Relaxed structures: NaZnH3

In NaZnH3, one Na atom in 8 was replaced by Mg or Cd. All runs used one cell of 40 atoms, in which the atoms and the lattice relaxed.

NaZnH3 (Pm-3m), relaxed in PBEsol (VASP):
{"group": "Pm-3m", "cell": {"a": 3.635}, "sites": [["H", "3c", 0, 0.5, 0.5], ["Na", "1a", 0, 0, 0], ["Zn", "1b", 0.5, 0.5, 0.5]]}

Mg substituting for Na in NaZnH3 (Pm-3m), 1 in 8, relaxed in PBEsol (VASP):
40
Lattice="7.319 -0.0001 0.0004 -0.0001 7.3196 -0.0004 0.0004 -0.0004 7.1399" pbc="T T T"
Na 0.004 3.657 0.084
H 0.005 1.48 1.351
H 0.004 5.835 1.351
H 2.028 7.317 1.558
H 5.301 7.317 1.553
Zn 1.858 1.821 1.761
Zn 5.465 1.823 1.761
Zn 1.858 5.493 1.761
Zn 5.467 5.491 1.76
H 1.57 3.657 1.94
H 5.757 3.658 1.94
H 3.662 2.002 2.006
H 3.664 5.314 2.005
Na 3.663 7.317 3.458
H 1.609 1.602 3.564
H 5.717 1.602 3.562
Na 3.661 3.658 3.562
H 1.609 5.712 3.563
H 5.715 5.714 3.564
Na 0.004 7.317 3.566
Na 0.004 3.657 3.669
H 2.008 3.658 5.12
H 5.316 3.657 5.118
H 3.663 1.562 5.188
H 3.661 5.752 5.189
Zn 1.828 1.855 5.366
Zn 5.497 1.854 5.365
Zn 1.826 5.463 5.368
Zn 5.497 5.462 5.364
H 0.002 2.022 5.568
H 0.003 5.289 5.567
H 1.48 7.314 5.78
H 5.84 7.316 5.776
Na 3.661 7.317 7.042
H 2.055 2.048 7.133
H 5.273 2.05 7.134
Na 3.663 3.657 7.133
H 2.054 5.264 7.134
H 5.274 5.264 7.132
Mg 7.316 7.317 7.136

Cd substituting for Na in NaZnH3 (Pm-3m), 1 in 8, relaxed in PBEsol (VASP):
{"group": "Pm-3m", "cell": {"a": 7.29}, "sites": [["Cd", "1a", 0, 0, 0], ["H", "12i", 0, 0.2529, 0.2529], ["H", "12j", 0.2491, 0.2491, 0.5], ["Na", "1b", 0.5, 0.5, 0.5], ["Na", "3c", 0, 0.5, 0.5], ["Na", "3d", 0, 0, 0.5], ["Zn", "8g", 0.2502, 0.2502, 0.2502]]}
